Relaxed structures: Amm2 BaTiO3(100) on F-43m InP(100)

2 cells of BaTiO3(100) on 2 of InP(100), with [001] along [001]; the film is strained by +3.8% and +3.6% in the plane and −2.2% along its normal. The learned potential PET-MAD placed the film on the substrate, for up to three pairs of terminations. DFT then relaxed up to 6 Å on each side of the interface, with the rest of the substrate held and the rest of the film rigid, and the same atoms of each slab alone.

The interface (10 Ba, 16 In, 30 O, 16 P and 10 Ti atoms), relaxed in r2SCAN+rVV10:
82
Lattice="4.162 4.162 0 -4.162 4.162 0 0 0 56" pbc="T T F"
In -0.001 0.005 7.503
P 0.001 2.387 7.71
P 0.001 5.946 7.708
In -2.08 6.242 9.263
In 2.078 6.242 9.264
P -2.088 4.161 10.751
P 2.088 4.16 10.752
In 0 0 12.215
In 0 4.162 12.215
P 0 2.081 13.686
P 0 6.243 13.686
In -2.081 2.081 15.158
In 2.081 2.081 15.158
P -2.081 4.162 16.629
P 2.081 4.162 16.629
In 0 0 18.101
In 0 4.162 18.101
P 0 2.081 19.572
P 0 6.243 19.572
In -2.081 2.081 21.044
In 2.081 2.081 21.044
P -2.081 4.162 22.515
P 2.081 4.162 22.515
In 0 0 23.987
In 0 4.162 23.987
P -0.005 2.091 25.463
P 0.004 6.229 25.45
In -2.071 6.201 26.933
In 2.07 6.213 26.952
P -2.393 4.143 28.439
P 2.366 4.125 28.444
In -0.008 4.084 28.972
O -0.19 4.314 31.049
O 2.071 2.197 31.118
Ti 2.422 4.433 31.147
O 2.151 6.162 31.101
O 0.069 0.16 31.216
Ti -2.104 4.593 31.164
Ba 0.057 2.402 32.984
O 2.087 4.233 33.031
O -2.083 4.299 33.024
Ba 0.156 6.404 32.958
O -0.031 0.169 34.963
O -2.024 2.128 34.951
O 2.129 2.163 34.979
O -0.077 4.343 34.967
Ti -1.904 4.505 34.986
Ti 2.307 4.463 34.967
Ba 0.123 2.324 36.9
O -2.086 4.276 36.9
O 2.076 4.276 36.9
Ba 0.123 6.486 36.9
O -0.058 0.174 38.842
O -2.026 2.141 38.843
O 2.136 2.141 38.843
O -0.058 4.336 38.842
Ti -1.877 4.485 38.841
Ti 2.285 4.485 38.841
Ba 0.123 2.324 40.785
O -2.086 4.276 40.785
O 2.076 4.276 40.785
Ba 0.123 6.486 40.785
O -0.058 0.174 42.727
O -2.026 2.141 42.728
O 2.136 2.141 42.728
O -0.058 4.336 42.727
Ti -1.877 4.485 42.726
Ti 2.285 4.485 42.726
Ba 0.127 2.325 44.645
Ba 0.127 6.487 44.645
O -2.091 4.271 44.654
O 2.071 4.271 44.654
O -0.026 0.185 46.627
O -2.013 2.173 46.628
O 2.149 2.173 46.628
O -0.026 4.346 46.627
Ti -1.893 4.469 46.642
Ti 2.269 4.468 46.642
Ba 0.153 2.349 48.415
Ba 0.153 6.511 48.415
O -2.106 4.258 48.492
O 2.056 4.258 48.492

The strained slab of Amm2 BaTiO3(100) alone (10 Ba, 30 O and 10 Ti atoms), relaxed in r2SCAN+rVV10:
50
Lattice="4.162 4.162 0 -4.162 4.162 0 0 0 30.72" pbc="T T F"
O 3.842 4.263 6.647
O -2.091 6.034 6.646
O -2.113 2.232 6.667
O 0.041 4.24 6.668
Ti -1.771 4.314 6.785
Ti 2.122 4.582 6.785
Ba 0.176 2.214 8.507
Ba 0.022 6.53 8.507
O -2.029 4.204 8.626
O 2.012 4.325 8.627
O -0.087 0.164 10.54
O -2.028 6.267 10.54
O -2.033 2.163 10.587
O -0.029 4.321 10.587
Ti -1.845 4.446 10.581
Ti 2.253 4.509 10.581
Ba 0.124 2.317 12.498
O -2.086 4.269 12.498
O 2.076 4.269 12.498
Ba 0.124 6.479 12.498
O -0.058 0.166 14.44
O -2.026 2.134 14.441
O -0.058 4.328 14.44
Ti -1.876 4.478 14.439
Ti 2.286 4.478 14.439
O -2.026 6.296 14.441
Ba 0.124 2.317 16.383
O -2.086 4.269 16.384
O 2.076 4.269 16.384
Ba 0.124 6.479 16.383
O -0.058 0.166 18.326
O -2.026 2.134 18.326
O -0.058 4.328 18.326
Ti -1.876 4.478 18.325
Ti 2.286 4.478 18.325
O -2.026 6.296 18.326
Ba 0.128 2.318 20.243
Ba 0.128 6.48 20.243
O -2.091 4.263 20.253
O 2.071 4.263 20.253
O -0.026 0.177 22.225
O -2.013 2.166 22.226
O 2.149 2.166 22.226
O -0.026 4.339 22.225
Ti -1.893 4.461 22.24
Ti 2.269 4.461 22.24
Ba 0.154 2.342 24.013
Ba 0.154 6.504 24.013
O -2.105 4.251 24.09
O 2.057 4.251 24.09

The interface (10 Ba, 16 In, 30 O, 16 P and 10 Ti atoms), relaxed in r2SCAN+rVV10:
82
Lattice="4.162 4.162 0 -4.162 4.162 0 0 0 56" pbc="T T F"
In -0.001 0.005 7.361
P 0.001 2.387 7.569
P 0.001 5.946 7.566
In -2.08 6.242 9.121
In 2.078 6.242 9.122
P -2.088 4.161 10.61
P 2.088 4.16 10.61
In 0 0 12.073
In 0 4.162 12.073
P 0 2.081 13.545
P 0 6.243 13.545
In -2.081 2.081 15.016
In 2.081 2.081 15.016
P -2.081 4.162 16.488
P 2.081 4.162 16.488
In 0 0 17.959
In 0 4.162 17.959
P 0 2.081 19.431
P 0 6.243 19.431
In -2.081 2.081 20.902
In 2.081 2.081 20.902
P -2.081 4.162 22.374
P 2.081 4.162 22.374
In 0 0 23.845
In 0 4.162 23.845
P 0 2.088 25.315
P -0.001 6.236 25.31
In -2.077 6.233 26.783
In 2.075 6.24 26.782
P -2.358 4.159 28.34
P 2.365 4.161 28.325
In 0.007 4.115 28.956
O -0.01 4.006 31.097
Ba -1.986 6.234 31.238
Ba 2.132 6.186 31.252
O -0.072 8.063 31.352
O 0.017 1.913 33.084
O -2.116 4.049 33.113
O 1.968 4.045 33.133
Ti -3.992 4.196 33.098
Ti 0.128 4.152 33.148
O 0.016 5.986 33.127
Ba -2 2.024 35.086
O -0.042 3.976 35.071
Ba -1.992 6.194 35.086
O -0.05 8.136 35.098
O 0.016 1.844 37.016
O -2.178 4.039 37.016
O 1.984 4.039 37.016
Ti -3.996 4.188 37.015
Ti 0.166 4.188 37.015
O 0.016 6.006 37.016
Ba -1.996 2.027 38.959
O -0.044 3.979 38.959
Ba -1.996 6.189 38.959
O -0.044 8.141 38.959
O 0.016 1.844 40.902
O -2.178 4.039 40.901
O 1.984 4.039 40.901
Ti -3.996 4.188 40.9
Ti 0.166 4.188 40.9
O 0.016 6.006 40.902
Ba -1.996 2.027 42.844
O -0.044 3.979 42.845
Ba -1.996 6.189 42.844
O -0.044 8.141 42.845
O 0.013 1.844 44.777
O -2.178 4.035 44.777
O 1.984 4.035 44.777
Ti -3.993 4.191 44.761
Ti 0.169 4.191 44.761
O 0.013 6.006 44.777
O -0.046 3.977 46.715
O -0.046 8.139 46.715
Ba -2.007 2.015 46.828
Ba -2.007 6.177 46.828
Ti -4.013 4.171 48.555
Ti 0.149 4.171 48.555
O -0.028 1.785 48.664
O -2.235 3.993 48.664
O 1.927 3.993 48.664
O -0.028 5.947 48.664

The strained slab of Amm2 BaTiO3(100) alone (10 Ba, 30 O and 10 Ti atoms), relaxed in r2SCAN+rVV10:
50
Lattice="4.162 4.162 0 -4.162 4.162 0 0 0 30.72" pbc="T T F"
O -0.057 3.966 6.647
O -0.057 8.128 6.647
Ba -1.973 2.048 6.728
Ba -1.973 6.21 6.728
O 0.026 1.874 8.517
O -2.149 4.048 8.517
O 2.013 4.048 8.517
Ti -4.015 4.17 8.498
Ti 0.147 4.17 8.498
O 0.025 6.036 8.517
Ba -1.997 2.026 10.509
O -0.048 3.976 10.486
Ba -1.997 6.188 10.509
O -0.048 8.138 10.486
O 0.014 1.842 12.418
O -2.18 4.037 12.418
O 1.982 4.037 12.418
Ti -3.999 4.186 12.417
Ti 0.163 4.186 12.417
O 0.014 6.005 12.418
Ba -1.999 2.026 14.361
O -0.046 3.977 14.361
Ba -1.999 6.188 14.361
O -0.046 8.139 14.361
O 0.014 1.842 16.304
O -2.18 4.037 16.303
O 1.982 4.037 16.303
Ti -3.999 4.186 16.302
Ti 0.163 4.186 16.302
O 0.014 6.005 16.304
Ba -1.999 2.026 18.246
O -0.046 3.977 18.247
Ba -1.999 6.188 18.246
O -0.046 8.139 18.247
O 0.011 1.842 20.179
O -2.181 4.033 20.179
O 1.981 4.033 20.179
Ti -3.996 4.189 20.163
Ti 0.166 4.189 20.163
O 0.011 6.004 20.179
O -0.048 3.975 22.117
O -0.048 8.137 22.117
Ba -2.01 2.013 22.23
Ba -2.01 6.175 22.23
Ti -4.016 4.169 23.957
Ti 0.147 4.169 23.957
O -0.03 1.783 24.066
O -2.237 3.991 24.066
O 1.925 3.991 24.066
O -0.03 5.945 24.066

The interface (10 Ba, 16 In, 30 O, 16 P and 10 Ti atoms), relaxed in r2SCAN+rVV10:
82
Lattice="4.162 4.162 0 -4.162 4.162 0 0 0 56" pbc="T T F"
P 0.004 6.188 6.674
In -1.606 6.25 8.496
In 1.603 6.253 8.507
P -2.086 4.17 9.908
P 2.081 4.167 9.905
In -0.003 0.025 11.403
In -0.002 4.137 11.399
P 0 2.081 12.868
P 0 6.243 12.868
In -2.081 2.081 14.339
In 2.081 2.081 14.339
P -2.081 4.162 15.811
P 2.081 4.162 15.811
In 0 0 17.282
In 0 4.162 17.282
P 0 2.081 18.754
P 0 6.243 18.754
In -2.081 2.081 20.225
In 2.081 2.081 20.225
P -2.081 4.162 21.697
P 2.081 4.162 21.697
In 0 0 23.168
In 0 4.162 23.168
P 0 2.081 24.64
P 0 6.243 24.64
In -2.045 2.082 26.139
In 2.055 2.09 26.106
P 2.127 4.141 27.6
P -2.022 4.194 27.581
In 0.075 7.948 29.047
In 0.057 4.582 29.075
P 0.155 2.097 30.254
O -0.486 2.104 31.816
O -2.44 4.067 31.949
Ti 1.94 2.372 31.98
O 1.767 4.135 31.969
Ti 1.594 6.482 32.015
O -0.348 6.323 32.068
Ba -0.315 4.256 33.805
Ba 3.854 4.378 33.824
O 1.75 6.269 33.846
O 1.639 2.105 33.868
O -0.462 2.18 35.819
Ti -2.289 2.323 35.836
Ti 1.893 2.322 35.799
O -2.425 4.146 35.798
O 1.741 4.148 35.791
O -0.435 6.333 35.771
O 1.683 2.117 37.735
Ba -0.27 4.328 37.734
Ba 3.893 4.328 37.734
O 1.683 6.279 37.735
O -0.451 2.177 39.677
Ti -2.269 2.326 39.675
Ti 1.893 2.326 39.675
O -2.419 4.145 39.677
O 1.743 4.145 39.677
O -0.451 6.339 39.677
O 1.683 2.117 41.62
Ba -0.27 4.328 41.62
Ba 3.893 4.328 41.62
O 1.683 6.279 41.62
O -0.451 2.177 43.562
Ti -2.269 2.326 43.561
Ti 1.893 2.326 43.561
O -2.419 4.145 43.563
O 1.743 4.145 43.563
O -0.451 6.339 43.562
O 1.678 2.112 45.489
Ba -0.266 4.329 45.48
Ba 3.896 4.329 45.48
O 1.678 6.274 45.489
O -0.419 2.188 47.461
Ti -2.286 2.31 47.476
Ti 1.876 2.31 47.476
O -2.406 4.176 47.462
O 1.756 4.176 47.462
O -0.419 6.35 47.461
Ba -0.239 4.353 49.25
Ba 3.923 4.353 49.25
O 1.663 2.1 49.326
O 1.663 6.262 49.326
